Relaxed point defects in Sn2Ge9Si4 (C2221)

Each is one defect in a periodic cell, named by the atoms that it adds and removes. Nearby atoms may have rearranged, and its site needn't be the most stable one. Unless it was free, the lattice is the bulk crystal's, which may come from another functional.

One Sn vacancy (Ge72Si32Sn15, charge -2), loosely relaxed in r2SCAN+rVV10:
119
Lattice="11.2701 0 0 5.635 0 11.2228 2.8175 -22.3755 5.6114" pbc="T T T"
Sn 4.669 -1.345 0.427
Sn 10.316 -1.323 0.4
Ge 5.645 -5.537 1.404
Ge 2.835 -2.894 1.385
Ge 8.487 -2.893 1.374
Sn 6.75 -1.3 2.402
Sn 12.35 -1.307 2.439
Ge 4.216 -9.755 2.814
Ge 9.851 -9.762 2.806
Ge 1.39 -7.025 2.77
Ge 7.031 -7.03 2.782
Si 9.838 -4.235 2.844
Si 4.201 -4.233 2.85
Ge 8.437 -16.85 4.246
Si 5.632 -14.012 4.231
Si 11.265 -13.973 4.232
Ge 2.819 -11.205 4.21
Ge 8.453 -11.205 4.204
Si 5.638 -8.39 4.207
Si 11.266 -8.386 4.195
Ge 2.816 -5.651 4.195
Ge 8.44 -5.63 4.2
Ge 11.287 -2.883 4.211
Ge 5.593 -2.819 4.196
Si 7.059 -4.193 5.531
Ge 7.062 -15.369 5.641
Ge 12.696 -15.368 5.591
Ge 4.232 -12.629 5.626
Ge 9.876 -12.597 5.63
Ge 7.055 -9.762 5.599
Ge 12.689 -9.752 5.596
Ge 4.254 -7.018 5.625
Ge 9.875 -7.017 5.617
Si 12.732 -4.238 5.577
Si 4.296 -18.179 5.658
Si 9.868 -18.174 5.715
Sn 4.383 -0.946 5.671
Sn 10.3 -1.324 6.047
Ge 14.225 -2.86 6.881
Ge 11.306 -16.767 7.029
Si 8.473 -13.98 7.014
Si 14.085 -13.998 7.019
Ge 5.641 -11.179 7.016
Ge 11.277 -11.161 7.024
Si 8.459 -8.391 7.007
Si 14.09 -8.384 7.005
Ge 5.652 -5.527 7.009
Ge 11.258 -5.528 7.007
Ge 8.416 -2.832 7.001
Ge 8.43 -19.571 7.057
Ge 14.292 -19.573 7.148
Ge 5.637 -16.771 7.064
Sn 6.438 -1.306 7.749
Sn 12.391 -1.378 8.011
Si 7.048 -18.168 8.445
Si 12.683 -18.227 8.38
Ge 15.459 -15.374 8.448
Ge 9.89 -15.328 8.421
Ge 7.039 -12.633 8.414
Ge 12.681 -12.616 8.41
Ge 9.851 -9.757 8.429
Ge 15.49 -9.757 8.42
Ge 7.029 -7.033 8.39
Ge 12.648 -7.031 8.391
Si 9.797 -4.211 8.45
Si 15.451 -4.227 8.443
Sn 9.112 -21.134 9.106
Sn 15.456 -21.055 9.106
Ge 11.199 -19.609 9.721
Ge 5.66 -2.837 9.743
Ge 14.093 -16.884 9.836
Ge 8.501 -16.782 9.792
Si 5.634 -14.003 9.823
Si 11.291 -13.981 9.826
Ge 8.458 -11.214 9.821
Ge 14.101 -11.206 9.819
Si 5.642 -8.396 9.814
Si 11.272 -8.397 9.822
Ge 8.461 -5.653 9.808
Ge 14.092 -5.655 9.796
Ge 11.282 -2.888 9.807
Ge 6.08 -19.446 10.3
Sn 13.112 -21.028 10.83
Si 7.091 -4.209 11.131
Si 9.843 -18.209 11.204
Ge 12.675 -15.398 11.21
Ge 7.075 -15.35 11.218
Ge 9.882 -12.622 11.241
Ge 15.495 -12.645 11.236
Ge 7.054 -9.77 11.21
Ge 12.697 -9.764 11.214
Ge 9.892 -7.025 11.239
Ge 15.524 -7.023 11.228
Si 12.734 -4.246 11.161
Si 15.584 -18.114 11.341
Ge 7.995 -19.453 12.262
Ge 11.211 -16.785 12.615
Si 8.46 -13.984 12.636
Si 14.05 -13.998 12.634
Ge 11.273 -11.169 12.635
Ge 16.903 -11.188 12.624
Si 8.454 -8.392 12.617
Si 14.097 -8.387 12.617
Ge 16.917 -5.523 12.6
Ge 14.119 -19.488 12.671
Ge 16.871 -16.636 12.695
Si 12.634 -18.14 13.981
Si 18.224 -18.111 13.994
Ge 12.654 -12.629 14.036
Ge 18.306 -12.625 14.028
Sn 9.251 -20.998 14.135
Ge 9.839 -15.371 14.056
Ge 15.428 -15.305 14.103
Sn 15.108 -21.084 14.494
Ge 11.157 -19.523 15.282
Ge 8.461 -16.86 15.448
Ge 16.914 -19.494 15.506
Sn 12.964 -21.065 16.402
Sn 18.792 -21.019 16.472

One Sn vacancy (Ge72Si32Sn15, charge -4), loosely relaxed in r2SCAN+rVV10:
119
Lattice="11.2701 0 0 5.635 0 11.2228 2.8175 -22.3755 5.6114" pbc="T T T"
Sn 4.676 -1.321 0.45
Sn 10.258 -1.339 0.366
Ge 5.629 -5.518 1.409
Ge 2.808 -2.854 1.398
Ge 8.454 -2.888 1.4
Sn 12.275 -1.272 2.404
Sn 6.755 -1.238 2.446
Ge 4.218 -9.764 2.811
Ge 9.848 -9.756 2.81
Ge 1.392 -7.022 2.773
Ge 7.02 -7.02 2.786
Si 9.825 -4.236 2.846
Si 4.189 -4.198 2.859
Ge 8.457 -16.876 4.234
Si 5.639 -14.007 4.224
Si 11.269 -13.997 4.212
Ge 2.82 -11.213 4.209
Ge 8.454 -11.21 4.206
Si 5.633 -8.394 4.205
Si 11.266 -8.382 4.2
Ge 2.813 -5.636 4.197
Ge 8.429 -5.623 4.21
Ge 11.27 -2.871 4.202
Ge 5.581 -2.784 4.218
Si 7.045 -4.177 5.538
Ge 7.065 -15.384 5.616
Ge 12.71 -15.362 5.582
Ge 4.241 -12.628 5.627
Ge 9.873 -12.622 5.621
Ge 7.056 -9.759 5.6
Ge 12.687 -9.756 5.594
Ge 4.247 -7.018 5.621
Ge 9.875 -7.01 5.622
Si 12.732 -4.21 5.572
Si 4.28 -18.16 5.673
Si 9.894 -18.189 5.714
Sn 4.429 -0.867 5.727
Sn 10.264 -1.311 6.031
Ge 14.223 -2.818 6.873
Ge 11.287 -16.734 7.016
Si 8.462 -13.995 7.014
Si 14.093 -14 7.019
Ge 5.64 -11.174 7.018
Ge 11.276 -11.175 7.016
Si 8.457 -8.386 7.01
Si 14.084 -8.383 7.005
Ge 5.641 -5.523 7.005
Ge 11.262 -5.511 7.007
Ge 8.406 -2.831 7.015
Ge 8.483 -19.555 7.134
Ge 14.164 -19.546 7.077
Ge 5.655 -16.766 7.065
Sn 6.494 -1.253 7.829
Sn 12.361 -1.364 8.001
Si 12.635 -18.183 8.373
Ge 9.857 -15.351 8.439
Ge 7.034 -12.635 8.411
Ge 12.679 -12.626 8.41
Ge 9.852 -9.761 8.424
Ge 15.483 -9.754 8.423
Ge 7.023 -7.024 8.391
Ge 12.646 -7.022 8.39
Si 15.441 -4.212 8.428
Si 6.992 -18.199 8.465
Ge 15.466 -15.377 8.451
Si 9.797 -4.203 8.454
Sn 15.342 -20.988 8.958
Sn 9.045 -21.089 9.282
Ge 5.651 -2.844 9.74
Ge 11.162 -19.528 9.753
Ge 14.112 -16.908 9.841
Ge 8.479 -16.835 9.819
Si 5.633 -14.002 9.828
Si 11.292 -14 9.824
Ge 8.459 -11.219 9.819
Ge 14.094 -11.207 9.822
Si 5.638 -8.392 9.815
Si 11.268 -8.391 9.818
Ge 8.455 -5.643 9.814
Ge 14.089 -5.64 9.796
Ge 11.274 -2.873 9.817
Ge 6.12 -19.72 10.237
Sn 13.071 -21.032 10.735
Si 7.087 -4.196 11.141
Si 15.636 -18.236 11.239
Ge 7.066 -15.369 11.212
Ge 12.716 -15.386 11.207
Ge 9.884 -12.634 11.236
Ge 15.51 -12.626 11.239
Ge 7.06 -9.764 11.207
Ge 12.692 -9.757 11.212
Ge 9.887 -7.02 11.242
Ge 15.521 -7.016 11.229
Si 12.724 -4.238 11.168
Si 9.87 -18.174 11.298
Ge 8.142 -19.622 12.273
Ge 14.093 -19.511 12.606
Ge 11.259 -16.744 12.626
Ge 16.898 -16.745 12.646
Si 8.454 -13.996 12.63
Si 14.087 -14 12.63
Ge 11.278 -11.178 12.628
Ge 16.91 -11.172 12.627
Si 8.457 -8.391 12.619
Si 14.09 -8.378 12.62
Ge 16.915 -5.518 12.605
Si 7.046 -18.194 13.936
Si 12.643 -18.158 13.977
Ge 12.668 -12.635 14.027
Ge 18.305 -12.628 14.022
Ge 9.842 -15.364 14.06
Ge 15.469 -15.366 14.061
Sn 9.356 -20.953 14.258
Sn 15.094 -21.065 14.459
Ge 11.225 -19.524 15.384
Ge 8.456 -16.877 15.426
Ge 16.925 -19.494 15.451
Sn 18.769 -21.042 16.42
Sn 13.057 -21.032 16.462

One Sn vacancy (Ge72Si32Sn15, charge -3, atomic moments summing to 0.6 μB), loosely relaxed in r2SCAN+rVV10:
119
Lattice="11.2701 0 0 5.635 0 11.2228 2.8175 -22.3755 5.6114" pbc="T T T"
Sn 4.669 -1.333 0.438
Sn 10.283 -1.332 0.382
Ge 5.633 -5.529 1.405
Ge 2.818 -2.875 1.389
Ge 8.471 -2.895 1.384
Sn 6.755 -1.271 2.421
Sn 12.31 -1.292 2.418
Ge 4.215 -9.76 2.812
Ge 9.85 -9.759 2.807
Ge 1.39 -7.025 2.77
Ge 7.022 -7.026 2.782
Si 9.83 -4.238 2.844
Si 4.192 -4.216 2.852
Ge 8.447 -16.865 4.243
Si 5.637 -14.009 4.227
Si 11.269 -13.985 4.224
Ge 2.819 -11.209 4.21
Ge 8.455 -11.208 4.205
Si 5.634 -8.393 4.206
Si 11.264 -8.384 4.196
Ge 2.812 -5.645 4.194
Ge 8.432 -5.629 4.202
Ge 11.276 -2.877 4.205
Ge 5.585 -2.802 4.203
Si 7.049 -4.187 5.531
Ge 7.067 -15.374 5.629
Ge 12.704 -15.364 5.592
Ge 4.236 -12.628 5.626
Ge 9.877 -12.61 5.626
Ge 7.055 -9.761 5.598
Ge 12.686 -9.754 5.594
Ge 4.248 -7.019 5.62
Ge 9.872 -7.015 5.618
Si 12.728 -4.226 5.572
Si 4.293 -18.169 5.668
Si 9.883 -18.183 5.717
Sn 4.399 -0.911 5.696
Sn 10.277 -1.316 6.037
Ge 14.22 -2.843 6.876
Ge 11.299 -16.752 7.026
Si 8.47 -13.987 7.015
Si 14.091 -13.998 7.022
Ge 5.64 -11.177 7.017
Ge 11.276 -11.167 7.021
Si 8.456 -8.39 7.007
Si 14.085 -8.384 7.004
Ge 5.643 -5.526 7.004
Ge 11.258 -5.522 7.006
Ge 8.407 -2.832 7.006
Ge 8.462 -19.567 7.101
Ge 14.234 -19.561 7.115
Ge 5.652 -16.767 7.065
Sn 6.46 -1.28 7.785
Sn 12.375 -1.373 8.005
Si 12.665 -18.203 8.378
Ge 9.875 -15.34 8.431
Ge 7.037 -12.634 8.413
Ge 12.681 -12.619 8.412
Ge 9.849 -9.759 8.426
Ge 15.486 -9.756 8.42
Ge 7.022 -7.029 8.388
Ge 12.644 -7.028 8.39
Si 9.794 -4.208 8.449
Si 15.443 -4.221 8.434
Si 7.024 -18.183 8.456
Ge 15.466 -15.376 8.45
Sn 15.406 -21.03 9.026
Sn 9.09 -21.114 9.197
Ge 11.186 -19.566 9.738
Ge 5.651 -2.841 9.74
Ge 14.104 -16.893 9.843
Ge 8.49 -16.807 9.807
Si 5.635 -14.003 9.826
Si 11.291 -13.99 9.825
Ge 8.458 -11.216 9.821
Ge 14.097 -11.205 9.822
Si 5.637 -8.393 9.813
Si 11.267 -8.395 9.819
Ge 8.455 -5.65 9.808
Ge 14.088 -5.648 9.794
Ge 11.273 -2.882 9.811
Ge 6.1 -19.577 10.272
Sn 13.099 -21.028 10.779
Si 7.087 -4.203 11.133
Ge 7.073 -15.358 11.217
Ge 12.696 -15.389 11.21
Ge 9.884 -12.627 11.239
Ge 15.504 -12.634 11.238
Ge 7.055 -9.766 11.207
Ge 12.694 -9.759 11.213
Ge 9.887 -7.023 11.238
Ge 15.52 -7.019 11.228
Si 12.725 -4.244 11.162
Si 9.859 -18.189 11.251
Si 15.611 -18.169 11.294
Ge 8.074 -19.534 12.276
Ge 14.109 -19.5 12.64
Ge 11.237 -16.764 12.621
Si 8.458 -13.988 12.634
Si 14.07 -13.996 12.633
Ge 11.276 -11.173 12.632
Ge 16.908 -11.179 12.626
Si 8.454 -8.392 12.617
Si 14.092 -8.382 12.619
Ge 16.915 -5.521 12.6
Ge 16.885 -16.686 12.675
Si 12.64 -18.149 13.979
Si 18.274 -18.144 13.969
Ge 12.661 -12.631 14.032
Ge 18.306 -12.626 14.026
Ge 9.842 -15.367 14.058
Ge 15.447 -15.334 14.086
Sn 9.308 -20.983 14.2
Sn 15.107 -21.073 14.48
Ge 11.192 -19.525 15.331
Ge 8.462 -16.864 15.445
Ge 16.926 -19.492 15.481
Sn 13.01 -21.046 16.434
Sn 18.783 -21.032 16.45

One Ge vacancy (Ge71Si32Sn16, charge +2), relaxed in r2SCAN+rVV10:
119
Lattice="11.2701 0 0 5.635 0 11.2228 2.8175 -22.3755 5.6114" pbc="T T T"
Sn 4.608 -1.324 0.384
Sn 10.248 -1.327 0.398
Ge 5.629 -5.566 1.402
Ge 2.808 -2.929 1.422
Ge 8.435 -2.903 1.375
Sn 6.621 -1.317 2.409
Sn 12.287 -1.328 2.399
Ge 12.547 -7.005 2.654
Ge 4.199 -9.763 2.815
Ge 9.839 -9.786 2.822
Ge 7.008 -7.079 2.775
Si 4.177 -4.274 2.862
Si 9.644 -4.148 3.002
Ge 2.739 -5.687 4.142
Si 5.634 -13.97 4.209
Si 11.272 -13.972 4.202
Ge 2.812 -11.202 4.204
Ge 8.441 -11.22 4.211
Si 5.615 -8.412 4.202
Si 11.257 -8.383 4.164
Ge 8.423 -5.741 4.244
Ge 5.622 -2.898 4.212
Ge 11.269 -2.915 4.201
Ge 7.073 -15.335 5.582
Ge 12.705 -15.33 5.583
Ge 4.237 -12.607 5.623
Ge 9.872 -12.619 5.618
Ge 7.048 -9.777 5.598
Ge 12.697 -9.747 5.582
Ge 4.211 -7.053 5.593
Si 7.066 -4.252 5.559
Si 12.713 -4.266 5.568
Si 4.271 -18.121 5.667
Si 9.905 -18.123 5.661
Ge 9.906 -7.069 5.652
Sn 4.624 -1.328 6.035
Sn 10.211 -1.319 6.023
Ge 8.457 -19.482 7.013
Ge 14.092 -19.488 7.011
Ge 5.64 -16.69 7.013
Ge 11.278 -16.695 7.009
Si 8.457 -13.978 7.009
Si 14.09 -13.965 7.011
Ge 5.636 -11.159 7.03
Ge 11.27 -11.157 6.992
Si 8.454 -8.418 7.007
Si 14.085 -8.387 7.012
Ge 5.607 -5.57 6.991
Ge 11.292 -5.572 7.042
Ge 8.446 -2.936 7.014
Ge 14.083 -2.902 7.012
Sn 6.687 -1.328 8.025
Sn 12.277 -1.329 8.002
Si 7.004 -18.122 8.359
Si 12.644 -18.122 8.358
Ge 9.841 -15.337 8.435
Ge 15.478 -15.327 8.436
Ge 7.041 -12.621 8.401
Ge 12.673 -12.602 8.395
Ge 9.858 -9.774 8.42
Ge 15.478 -9.75 8.435
Ge 7.003 -7.074 8.367
Ge 12.694 -7.052 8.438
Si 9.828 -4.252 8.467
Si 15.446 -4.267 8.461
Sn 9.474 -21.025 8.834
Sn 15.114 -21.038 8.826
Ge 5.643 -19.472 9.823
Ge 11.275 -19.461 9.821
Ge 8.457 -16.825 9.822
Ge 14.096 -16.821 9.812
Si 5.639 -13.97 9.819
Si 11.276 -13.971 9.808
Ge 8.466 -11.217 9.809
Ge 14.096 -11.2 9.82
Si 11.288 -8.413 9.822
Ge 8.465 -5.731 9.782
Ge 5.629 -2.934 9.838
Ge 11.269 -2.901 9.817
Si 5.639 -8.378 9.854
Ge 14.164 -5.693 9.895
Sn 7.439 -21.042 10.82
Sn 13.071 -21.035 10.803
Si 7.192 -4.22 11.075
Ge 7.077 -15.328 11.196
Ge 12.713 -15.329 11.19
Ge 9.887 -12.61 11.222
Ge 15.516 -12.612 11.233
Ge 7.064 -9.782 11.194
Ge 12.715 -9.756 11.207
Ge 9.893 -7.072 11.236
Si 12.718 -4.276 11.167
Si 9.91 -18.119 11.284
Si 15.544 -18.122 11.274
Ge 15.669 -6.976 11.389
Ge 8.463 -19.486 12.627
Ge 14.09 -19.484 12.62
Ge 11.275 -16.681 12.621
Ge 16.912 -16.69 12.623
Si 8.463 -13.963 12.624
Si 14.089 -13.966 12.619
Ge 11.277 -11.15 12.622
Ge 16.91 -11.162 12.623
Si 8.418 -8.389 12.602
Si 14.137 -8.379 12.634
Si 12.638 -18.119 13.963
Si 18.278 -18.123 13.969
Ge 15.474 -15.332 14.047
Ge 12.661 -12.615 14.016
Ge 18.302 -12.614 14.012
Ge 9.837 -15.33 14.051
Sn 9.479 -21.037 14.449
Sn 15.103 -21.044 14.43
Ge 11.274 -19.46 15.429
Ge 16.9 -19.472 15.417
Ge 8.456 -16.823 15.43
Ge 14.091 -16.824 15.423
Sn 13.069 -21.028 16.416
Sn 18.701 -21.034 16.417

One Ge vacancy (Ge71Si32Sn16, charge -2), loosely relaxed in r2SCAN+rVV10:
119
Lattice="11.2701 0 0 5.635 0 11.2228 2.8175 -22.3755 5.6114" pbc="T T T"
Sn 10.228 -1.328 0.425
Ge 2.876 -2.88 1.332
Ge 11.271 -5.562 1.396
Ge 5.637 -5.526 1.4
Ge 8.402 -2.882 1.467
Sn 12.317 -1.327 2.373
Sn 6.544 -1.365 2.521
Ge 4.218 -9.746 2.813
Ge 9.847 -9.748 2.798
Ge 7.027 -7.021 2.776
Ge 12.65 -7.012 2.825
Si 9.828 -4.251 2.835
Si 4.141 -4.256 2.863
Si 5.63 -13.978 4.209
Si 11.272 -13.972 4.21
Ge 2.814 -11.187 4.209
Ge 8.449 -11.19 4.201
Si 5.631 -8.376 4.203
Si 11.251 -8.392 4.205
Ge 8.429 -5.625 4.203
Ge 11.308 -2.933 4.18
Ge 2.746 -5.587 4.288
Ge 5.397 -2.87 4.386
Ge 7.067 -15.336 5.597
Ge 12.707 -15.34 5.586
Ge 4.233 -12.607 5.618
Ge 9.874 -12.599 5.62
Ge 7.049 -9.746 5.597
Ge 12.686 -9.74 5.606
Ge 4.253 -6.996 5.621
Ge 9.862 -7.022 5.618
Si 7.048 -4.208 5.572
Si 9.904 -18.155 5.666
Si 4.282 -18.136 5.673
Si 12.783 -4.076 5.763
Sn 10.251 -1.316 5.922
Sn 4.227 -1.647 6.538
Ge 8.457 -19.529 7.018
Ge 14.092 -19.495 7.018
Ge 5.637 -16.707 7.03
Ge 11.27 -16.71 7.003
Si 8.454 -13.964 7.015
Si 14.089 -13.974 7.012
Ge 5.633 -11.16 7.008
Ge 11.277 -11.159 7.018
Si 8.454 -8.386 7.009
Si 14.09 -8.363 7.01
Ge 5.651 -5.535 7.042
Ge 11.262 -5.533 6.973
Ge 8.453 -2.848 7.011
Sn 12.672 -1.606 7.503
Sn 6.659 -1.309 8.095
Si 15.411 -4.078 8.26
Si 7.002 -18.156 8.366
Si 12.625 -18.138 8.358
Ge 9.84 -15.337 8.433
Ge 15.467 -15.339 8.445
Ge 7.032 -12.601 8.41
Ge 12.674 -12.61 8.408
Ge 9.857 -9.745 8.424
Ge 15.49 -9.742 8.416
Ge 7.047 -7.024 8.403
Ge 12.657 -6.994 8.398
Si 9.862 -4.211 8.445
Sn 15.136 -21.034 8.831
Sn 9.374 -21.069 8.923
Ge 11.507 -2.866 9.632
Ge 14.158 -5.578 9.729
Ge 11.243 -19.496 9.807
Ge 8.458 -16.84 9.811
Ge 14.085 -16.846 9.823
Si 5.633 -13.973 9.822
Si 11.274 -13.979 9.819
Ge 8.459 -11.189 9.825
Ge 14.093 -11.189 9.817
Si 5.655 -8.393 9.815
Si 11.278 -8.375 9.815
Ge 8.48 -5.624 9.816
Ge 5.611 -2.927 9.842
Ge 5.692 -19.509 9.875
Sn 13.082 -21.011 10.804
Sn 7.337 -21.246 10.954
Ge 7.071 -15.341 11.196
Ge 12.702 -15.348 11.203
Ge 9.878 -12.609 11.231
Ge 15.507 -12.606 11.234
Ge 7.064 -9.744 11.225
Ge 12.69 -9.745 11.208
Ge 9.885 -7.019 11.243
Ge 15.526 -7.008 11.189
Si 7.084 -4.248 11.187
Si 12.762 -4.25 11.157
Si 9.893 -18.146 11.281
Si 15.547 -18.141 11.278
Sn 10.368 -1.367 11.504
Ge 8.415 -19.507 12.601
Ge 11.271 -16.722 12.63
Ge 16.906 -16.7 12.631
Si 8.456 -13.973 12.622
Si 14.083 -13.973 12.626
Ge 11.273 -11.157 12.624
Ge 16.91 -11.161 12.624
Si 8.45 -8.364 12.644
Si 14.098 -8.365 12.598
Ge 14.124 -19.503 12.656
Si 12.648 -18.143 13.98
Si 18.265 -18.142 13.98
Ge 9.838 -15.345 14.049
Ge 12.664 -12.611 14.02
Ge 18.306 -12.609 14.018
Ge 15.471 -15.335 14.056
Sn 15.194 -21.232 14.312
Sn 9.461 -21.012 14.452
Ge 16.853 -19.51 15.385
Ge 8.457 -16.844 15.431
Ge 14.087 -16.835 15.442
Ge 11.299 -19.497 15.45
Sn 13.164 -21.068 16.343
Sn 18.681 -21.032 16.427

One Ge vacancy (Ge71Si32Sn16, charge -4), loosely relaxed in r2SCAN+rVV10:
119
Lattice="11.2701 0 0 5.635 0 11.2228 2.8175 -22.3755 5.6114" pbc="T T T"
Sn 10.25 -1.34 0.398
Ge 5.636 -5.544 1.396
Ge 11.272 -5.547 1.394
Ge 2.856 -2.891 1.36
Ge 8.42 -2.891 1.432
Sn 12.306 -1.334 2.394
Sn 6.57 -1.368 2.462
Ge 4.22 -9.738 2.813
Ge 9.848 -9.743 2.804
Ge 7.031 -7.021 2.782
Ge 12.658 -6.999 2.82
Si 9.834 -4.235 2.843
Si 4.174 -4.261 2.856
Si 5.631 -13.974 4.208
Si 11.272 -13.97 4.212
Ge 2.818 -11.182 4.21
Ge 8.448 -11.189 4.204
Si 5.632 -8.374 4.206
Si 11.26 -8.387 4.204
Ge 8.451 -5.635 4.205
Ge 11.302 -2.922 4.206
Ge 2.759 -5.578 4.281
Ge 5.484 -2.896 4.319
Ge 7.066 -15.329 5.595
Ge 12.703 -15.337 5.592
Ge 4.232 -12.61 5.618
Ge 9.871 -12.603 5.619
Ge 7.048 -9.745 5.601
Ge 12.689 -9.738 5.606
Ge 4.251 -6.996 5.622
Ge 9.879 -7.024 5.626
Si 7.064 -4.237 5.562
Si 9.901 -18.15 5.665
Si 4.274 -18.131 5.68
Si 12.821 -4.048 5.762
Sn 10.3 -1.346 6.026
Sn 4.155 -1.669 6.363
Ge 8.456 -19.508 7.026
Ge 14.093 -19.502 7.022
Ge 5.638 -16.705 7.031
Ge 11.266 -16.715 7.012
Si 8.453 -13.964 7.018
Si 14.088 -13.971 7.014
Ge 5.63 -11.16 7.012
Ge 11.274 -11.159 7.015
Si 8.449 -8.384 7.006
Si 14.088 -8.362 7.01
Ge 5.624 -5.512 7.045
Ge 11.282 -5.513 6.968
Ge 8.444 -2.891 7.011
Sn 12.722 -1.635 7.658
Sn 6.597 -1.321 7.962
Si 15.369 -4.038 8.261
Si 7.003 -18.147 8.379
Si 12.63 -18.143 8.363
Ge 9.84 -15.333 8.439
Ge 15.469 -15.333 8.448
Ge 7.033 -12.601 8.413
Ge 12.673 -12.608 8.41
Ge 9.855 -9.744 8.42
Ge 15.484 -9.741 8.419
Ge 7.024 -7.023 8.389
Ge 12.663 -6.988 8.395
Si 9.841 -4.243 8.453
Sn 9.398 -21.069 8.893
Sn 15.134 -21.035 8.854
Ge 14.16 -5.572 9.732
Ge 11.425 -2.909 9.677
Ge 11.251 -19.494 9.812
Ge 14.088 -16.85 9.821
Ge 8.457 -16.838 9.818
Si 5.634 -13.969 9.824
Si 11.273 -13.973 9.82
Ge 8.457 -11.184 9.827
Ge 14.09 -11.189 9.819
Si 5.646 -8.39 9.812
Si 11.278 -8.376 9.803
Ge 8.46 -5.643 9.816
Ge 5.633 -2.909 9.796
Ge 5.704 -19.501 9.884
Sn 13.067 -21.042 10.828
Sn 7.378 -21.239 10.935
Ge 7.069 -15.334 11.203
Ge 12.704 -15.344 11.2
Ge 9.875 -12.607 11.234
Ge 15.506 -12.608 11.235
Ge 7.058 -9.737 11.225
Ge 12.69 -9.737 11.207
Ge 9.884 -7.032 11.234
Ge 15.522 -7.006 11.196
Si 12.742 -4.262 11.162
Si 7.081 -4.233 11.172
Si 9.89 -18.148 11.281
Si 15.543 -18.143 11.279
Sn 10.316 -1.371 11.511
Ge 8.427 -19.503 12.613
Ge 11.272 -16.724 12.628
Ge 16.907 -16.707 12.633
Si 8.453 -13.968 12.629
Si 14.085 -13.972 12.622
Ge 11.273 -11.152 12.624
Ge 16.907 -11.159 12.626
Si 8.449 -8.364 12.641
Si 14.097 -8.365 12.603
Ge 14.119 -19.499 12.66
Si 12.653 -18.138 13.987
Si 18.271 -18.141 13.988
Ge 12.665 -12.61 14.017
Ge 18.305 -12.605 14.024
Ge 9.838 -15.34 14.051
Ge 15.474 -15.329 14.054
Sn 15.166 -21.229 14.342
Sn 9.495 -21.036 14.441
Ge 16.846 -19.499 15.388
Ge 8.456 -16.841 15.437
Ge 14.091 -16.831 15.442
Ge 11.293 -19.474 15.461
Sn 13.144 -21.054 16.371
Sn 18.693 -21.033 16.409

One Ge vacancy (Ge71Si32Sn16, charge +1, atomic moments summing to 0.4 μB), loosely relaxed in r2SCAN+rVV10:
119
Lattice="11.2701 0 0 5.635 0 11.2228 2.8175 -22.3755 5.6114" pbc="T T T"
Sn 4.604 -1.328 0.373
Sn 10.233 -1.332 0.409
Ge 5.631 -5.568 1.405
Ge 2.802 -2.937 1.395
Ge 8.427 -2.897 1.417
Sn 6.608 -1.316 2.398
Sn 12.29 -1.339 2.397
Ge 12.469 -6.997 2.557
Ge 4.206 -9.757 2.813
Ge 9.838 -9.79 2.832
Ge 7.026 -7.065 2.786
Si 4.161 -4.28 2.851
Si 9.74 -4.224 2.894
Ge 2.693 -5.699 4.098
Si 5.634 -13.972 4.214
Si 11.273 -13.971 4.208
Ge 2.82 -11.197 4.208
Ge 8.438 -11.223 4.217
Si 5.619 -8.4 4.201
Si 11.268 -8.377 4.154
Ge 8.439 -5.691 4.232
Ge 5.61 -2.904 4.205
Ge 11.249 -2.909 4.193
Si 12.7 -4.262 5.544
Ge 7.074 -15.336 5.586
Ge 12.705 -15.331 5.589
Ge 4.241 -12.603 5.627
Ge 9.873 -12.618 5.624
Ge 7.047 -9.77 5.599
Ge 12.695 -9.74 5.58
Ge 9.905 -7.057 5.634
Ge 4.189 -7.04 5.571
Si 7.062 -4.254 5.558
Si 4.27 -18.123 5.67
Si 9.905 -18.127 5.667
Sn 4.61 -1.335 6.034
Sn 10.232 -1.333 6.007
Ge 8.455 -19.486 7.019
Ge 14.092 -19.491 7.014
Ge 5.64 -16.692 7.015
Ge 11.277 -16.697 7.015
Si 8.458 -13.979 7.013
Si 14.092 -13.965 7.014
Ge 5.638 -11.154 7.035
Ge 11.276 -11.154 6.993
Si 8.457 -8.406 7.001
Si 14.085 -8.38 7.012
Ge 5.593 -5.559 6.982
Ge 11.296 -5.569 7.04
Ge 8.444 -2.918 7.007
Ge 14.074 -2.92 7.008
Sn 6.672 -1.326 8.015
Sn 12.275 -1.339 8.002
Si 7.003 -18.122 8.363
Si 12.643 -18.126 8.361
Ge 9.843 -15.336 8.44
Ge 15.477 -15.33 8.439
Ge 7.042 -12.621 8.402
Ge 12.673 -12.603 8.399
Ge 9.861 -9.766 8.417
Ge 15.479 -9.741 8.438
Ge 6.995 -7.069 8.36
Ge 12.71 -7.039 8.456
Si 15.439 -4.269 8.471
Si 9.825 -4.247 8.461
Sn 9.463 -21.032 8.844
Sn 15.11 -21.047 8.826
Ge 5.638 -19.474 9.821
Ge 11.276 -19.47 9.824
Ge 8.458 -16.825 9.824
Ge 14.096 -16.824 9.817
Si 5.639 -13.971 9.821
Si 11.279 -13.971 9.814
Ge 8.475 -11.221 9.806
Ge 14.094 -11.196 9.822
Si 11.29 -8.407 9.824
Ge 8.462 -5.726 9.779
Ge 5.614 -2.91 9.827
Ge 11.278 -2.916 9.82
Si 5.646 -8.383 9.861
Ge 14.191 -5.691 9.936
Sn 7.429 -21.042 10.829
Sn 13.073 -21.043 10.811
Si 7.164 -4.224 11.068
Ge 7.079 -15.326 11.2
Ge 12.713 -15.331 11.194
Ge 9.893 -12.609 11.228
Ge 15.517 -12.609 11.235
Ge 7.076 -9.791 11.19
Ge 12.722 -9.743 11.216
Ge 9.887 -7.071 11.24
Si 12.729 -4.268 11.19
Si 9.909 -18.123 11.284
Si 15.545 -18.123 11.279
Ge 15.738 -6.977 11.442
Ge 8.458 -19.485 12.632
Ge 14.092 -19.487 12.625
Ge 11.275 -16.687 12.625
Ge 16.913 -16.69 12.626
Si 8.466 -13.962 12.628
Si 14.089 -13.967 12.621
Ge 16.912 -11.161 12.626
Ge 11.285 -11.146 12.627
Si 8.417 -8.396 12.611
Si 14.15 -8.372 12.641
Si 12.641 -18.121 13.968
Si 18.275 -18.123 13.975
Ge 15.476 -15.33 14.049
Ge 12.661 -12.618 14.019
Ge 18.305 -12.612 14.018
Ge 9.838 -15.332 14.055
Sn 9.474 -21.038 14.45
Sn 15.108 -21.048 14.434
Ge 11.272 -19.462 15.429
Ge 16.904 -19.476 15.427
Ge 8.454 -16.824 15.434
Ge 14.093 -16.825 15.427
Sn 13.07 -21.029 16.416
Sn 18.705 -21.043 16.423
